Relaxed crystal structures

Ba6Lu2Ti4O17 (P63/mmc), relaxed in r2SCAN+U:
{"group": "P6_3/mmc", "cell": {"a": 5.904, "c": 29.532}, "sites": [["Ba", "2a", 0, 0, 0], ["Ba", "2b", 0, 0, 0.25], ["Ba", "4f", "1/3", "2/3", 0.09], ["Ba", "4f", "2/3", "1/3", 0.1831], ["Lu", "4e", 0, 0, 0.1271], ["Ti", "4f", "1/3", "2/3", 0.2036], ["Ti", "4f", "2/3", "1/3", 0.0553], ["O", "6h", 0.4819, 0.9638, 0.25], ["O", "12k", 0.1742, 0.3484, 0.1691], ["O", "12k", 0.8329, 0.6658, 0.0785], ["O", "4f", "1/3", "2/3", 0.0044]]}

Lu3BiTi4O14 (R-3m), relaxed in r2SCAN+U:
{"group": "R-3m", "cell": {"a": 7.153, "c": 17.381}, "sites": [["Bi", "3b", 0, 0, 0.5], ["Lu", "9e", 0.5, 0, 0], ["Ti", "3a", 0, 0, 0], ["Ti", "9d", 0.5, 0, 0.5], ["O", "6c", 0, 0, 0.3687], ["O", "18h", 0.1349, 0.8651, 0.1951], ["O", "18h", 0.8633, 0.1367, 0.0564]]}

LaLuTi2O7 (P21), relaxed in r2SCAN+U:
{"group": "P2_1", "cell": {"a": 7.585, "b": 5.406, "c": 13.086, "beta": 98.36}, "sites": [["La", "2a", 0.2786, 0.25, 0.1187], ["La", "2a", 0.7709, 0.2585, 0.0895], ["Lu", "2a", 0.3629, 0.7648, 0.3969], ["Lu", "2a", 0.8617, 0.8529, 0.4349], ["Ti", "2a", 0.0304, 0.7627, 0.1249], ["Ti", "2a", 0.5278, 0.7653, 0.1317], ["Ti", "2a", 0.0786, 0.282, 0.3272], ["Ti", "2a", 0.5888, 0.2959, 0.3319], ["O", "2a", 0.7755, 0.8012, 0.1123], ["O", "2a", 0.2741, 0.6866, 0.0986], ["O", "2a", 0.0318, 0.0158, 0.0161], ["O", "2a", 0.4768, 0.0154, 0.0241], ["O", "2a", 0.1099, 0.9751, 0.2282], ["O", "2a", 0.4934, 0.9616, 0.2389], ["O", "2a", 0.0209, 0.4519, 0.1917], ["O", "2a", 0.5688, 0.4389, 0.1868], ["O", "2a", 0.0742, 0.5577, 0.4156], ["O", "2a", 0.6373, 0.5955, 0.3872], ["O", "2a", 0.1435, 0.0568, 0.4317], ["O", "2a", 0.5872, 0.0807, 0.4495], ["O", "2a", 0.3303, 0.3825, 0.3163], ["O", "2a", 0.8289, 0.1747, 0.3201]]}

Lu2Ti2O7 (P21), relaxed in r2SCAN+U:
{"group": "P2_1", "cell": {"a": 7.401, "b": 5.229, "c": 13.044, "beta": 98.32}, "sites": [["Lu", "2a", 0.2862, 0.25, 0.1358], ["Lu", "2a", 0.7642, 0.2809, 0.0717], ["Lu", "2a", 0.3573, 0.7809, 0.3885], ["Lu", "2a", 0.8603, 0.8588, 0.4396], ["Ti", "2a", 0.0287, 0.7728, 0.122], ["Ti", "2a", 0.5319, 0.7732, 0.1273], ["Ti", "2a", 0.0714, 0.2845, 0.3207], ["Ti", "2a", 0.5914, 0.2959, 0.3281], ["O", "2a", 0.7787, 0.8691, 0.1181], ["O", "2a", 0.2724, 0.6506, 0.0905], ["O", "2a", 0.0645, 0.0528, 0.0251], ["O", "2a", 0.4498, 0.0486, 0.0276], ["O", "2a", 0.1308, 0.9597, 0.233], ["O", "2a", 0.4832, 0.9615, 0.2372], ["O", "2a", 0.0026, 0.4354, 0.1781], ["O", "2a", 0.5825, 0.4325, 0.1765], ["O", "2a", 0.0723, 0.568, 0.4091], ["O", "2a", 0.6379, 0.6057, 0.3808], ["O", "2a", 0.146, 0.0681, 0.432], ["O", "2a", 0.5842, 0.0927, 0.4494], ["O", "2a", 0.326, 0.3925, 0.3034], ["O", "2a", 0.8292, 0.1661, 0.3199]]}

Lu2Bi2Ti3O12 (P21/c), relaxed in r2SCAN+U:
{"group": "P2_1/c", "cell": {"a": 16.658, "b": 5.234, "c": 5.359, "beta": 98.02}, "sites": [["Lu", "4e", 0.1287, 0.019, 0.6161], ["Bi", "4e", 0.4208, 0.0167, 0.7201], ["Ti", "2a", 0, 0, 0], ["Ti", "4e", 0.2523, 0.5068, 0.6187], ["O", "4e", 0.0343, 0.2011, 0.3107], ["O", "4e", 0.109, 0.6188, 0.5049], ["O", "4e", 0.2083, 0.2083, 0.3751], ["O", "4e", 0.2459, 0.686, 0.2951], ["O", "4e", 0.357, 0.0616, 0.1745], ["O", "4e", 0.4985, 0.2496, 0.4986]]}

LuBiTi2O7 (Ima2), relaxed in r2SCAN+U:
{"group": "Ima2", "cell": {"a": 7.167, "b": 10.282, "c": 7.291}, "sites": [["Lu", "4b", 0.25, 0.2191, 0], ["Bi", "4a", 0, 0, 0.3172], ["Ti", "4a", 0, 0, 0.7786], ["Ti", "4b", 0.25, 0.7436, 0.5323], ["O", "4b", 0.25, 0.0672, 0.7873], ["O", "4b", 0.25, 0.1421, 0.2803], ["O", "4b", 0.25, 0.6745, 0.7725], ["O", "8c", 0.0434, 0.6322, 0.465], ["O", "8c", 0.0477, 0.6235, 0.0726]]}

Lu4HfTi3O14 (R-3m), relaxed in r2SCAN+U:
{"group": "R-3m", "cell": {"a": 7.133, "c": 17.537}, "sites": [["Lu", "3b", 0, 0, 0.5], ["Lu", "9e", 0.5, 0, 0], ["Hf", "3a", 0, 0, 0], ["Ti", "9d", 0.5, 0, 0.5], ["O", "6c", 0, 0, 0.3766], ["O", "18h", 0.1373, 0.8627, 0.1894], ["O", "18h", 0.8529, 0.1471, 0.0554]]}

Lu4HfTi3O14 (Cm), relaxed in r2SCAN+U:
{"group": "Cm", "cell": {"a": 12.326, "b": 7.117, "c": 7.23, "beta": 124.66}, "sites": [["Lu", "2a", 0, 0, 0], ["Lu", "2a", 0.0431, 0, 0.552], ["Lu", "4b", 0.2597, 0.2564, 0.4616], ["Hf", "2a", 0.5239, 0, 0.5075], ["Ti", "2a", 0.5171, 0, 0.9958], ["Ti", "4b", 0.2708, 0.2479, 0.0061], ["O", "2a", 0.1378, 0, 0.3663], ["O", "2a", 0.1886, 0, 0.9276], ["O", "2a", 0.4301, 0, 0.674], ["O", "2a", 0.6135, 0, 0.3389], ["O", "2a", 0.8288, 0, 0.0397], ["O", "2a", 0.8949, 0, 0.634], ["O", "4b", 0.1439, 0.2937, 0.0804], ["O", "4b", 0.1522, 0.2778, 0.6722], ["O", "4b", 0.3925, 0.22, 0.3366], ["O", "4b", 0.4078, 0.2029, 0.9638]]}

Lu4HfTi3O14 (Cc), relaxed in r2SCAN+U:
{"group": "Cc", "cell": {"a": 12.527, "b": 7.132, "c": 14.436, "beta": 125.91}, "sites": [["Lu", "4a", 0, 0.029, 0], ["Lu", "4a", 0.0459, -0.0008, 0.7698], ["Lu", "4a", 0.2666, 0.2576, 0.0264], ["Lu", "4a", 0.2621, 0.7463, 0.0397], ["Hf", "4a", 0.5263, 0.0003, 0.2732], ["Ti", "4a", 0.5191, 0.0048, 0.0218], ["Ti", "4a", 0.2695, 0.2444, 0.2639], ["Ti", "4a", 0.2773, 0.7474, 0.277], ["O", "4a", 0.1411, -0.0015, 0.9577], ["O", "4a", 0.193, 0.0062, 0.7277], ["O", "4a", 0.4318, -0.0121, 0.0959], ["O", "4a", 0.6166, -0.0077, 0.4467], ["O", "4a", 0.8346, 0.006, 0.8129], ["O", "4a", 0.8979, -0.0108, 0.5813], ["O", "4a", 0.1418, 0.2855, 0.1005], ["O", "4a", 0.1537, 0.6876, 0.1163], ["O", "4a", 0.1556, 0.2774, 0.8228], ["O", "4a", 0.151, 0.721, 0.8101], ["O", "4a", 0.3938, 0.2227, 0.2203], ["O", "4a", 0.397, 0.7834, 0.2338], ["O", "4a", 0.4106, 0.2162, 0.939], ["O", "4a", 0.4084, 0.811, 0.9202]]}

NdLuTi2O7 (Ima2), relaxed in r2SCAN+U:
{"group": "Ima2", "cell": {"a": 7.2, "b": 10.239, "c": 7.204}, "sites": [["Lu", "4b", 0.25, 0.2245, 0], ["Nd", "4a", 0, 0, 0.29], ["Ti", "4a", 0, 0, 0.7736], ["Ti", "4b", 0.25, 0.7474, 0.5323], ["O", "4b", 0.25, 0.0686, 0.7895], ["O", "4b", 0.25, 0.1404, 0.2743], ["O", "4b", 0.25, 0.672, 0.7804], ["O", "8c", 0.0423, 0.6281, 0.4811], ["O", "8c", 0.0476, 0.6258, 0.0801]]}

Lu2Ti2O7 (Fd-3m), relaxed in PBEsol:
{"group": "Fd-3m", "origin": 2, "cell": {"a": 9.963}, "sites": [["Lu", "16d", 0.5, 0.5, 0.5], ["Ti", "16c", 0, 0, 0], ["O", "48f", 0.3326, 0.125, 0.125], ["O", "8b", 0.375, 0.375, 0.375]]}

LaLu3Ti4O14 (R32), relaxed in PBEsol:
{"group": "R32", "cell": {"a": 7.195, "c": 17.361}, "sites": [["La", "3b", 0, 0, 0.5], ["Lu", "9d", 0.4533, 0, 0], ["Ti", "3a", 0, 0, 0], ["Ti", "9e", 0.5159, 0, 0.5], ["O", "6c", 0, 0, 0.3647], ["O", "18f", 0.1341, 0.8635, 0.1973], ["O", "18f", 0.8789, 0.1408, 0.0593]]}

NdLu3Ti4O14 (R32), relaxed in PBEsol:
{"group": "R32", "cell": {"a": 7.166, "c": 17.335}, "sites": [["Nd", "3b", 0, 0, 0.5], ["Lu", "9d", 0.4563, 0, 0], ["Ti", "3a", 0, 0, 0], ["Ti", "9e", 0.5164, 0, 0.5], ["O", "6c", 0, 0, 0.3663], ["O", "18f", 0.1361, 0.8634, 0.1968], ["O", "18f", 0.8759, 0.1399, 0.0588]]}

La2Ti2O7 (P21), relaxed in PBEsol:
{"group": "P2_1", "cell": {"a": 7.738, "b": 5.515, "c": 13.016, "beta": 98.58}, "sites": [["La", "2a", 0.2795, 0.25, 0.1156], ["La", "2a", 0.7731, 0.2567, 0.0967], ["La", "2a", 0.3504, 0.7935, 0.3877], ["La", "2a", 0.853, 0.8445, 0.4205], ["Ti", "2a", 0.0315, 0.7624, 0.1185], ["Ti", "2a", 0.5273, 0.761, 0.1203], ["Ti", "2a", 0.0766, 0.2879, 0.3217], ["Ti", "2a", 0.5827, 0.2927, 0.3256], ["O", "2a", 0.7767, 0.7997, 0.1075], ["O", "2a", 0.2731, 0.6852, 0.0924], ["O", "2a", 0.0343, 0.0195, 0.0172], ["O", "2a", 0.475, 0.02, 0.0192], ["O", "2a", 0.1069, 0.9629, 0.2263], ["O", "2a", 0.5064, 0.9565, 0.2295], ["O", "2a", 0.0286, 0.4506, 0.1855], ["O", "2a", 0.5625, 0.4458, 0.1839], ["O", "2a", 0.0853, 0.5507, 0.4082], ["O", "2a", 0.6182, 0.5681, 0.3961], ["O", "2a", 0.1235, 0.0677, 0.43], ["O", "2a", 0.5953, 0.079, 0.4395], ["O", "2a", 0.3274, 0.3323, 0.3081], ["O", "2a", 0.8258, 0.2075, 0.304]]}
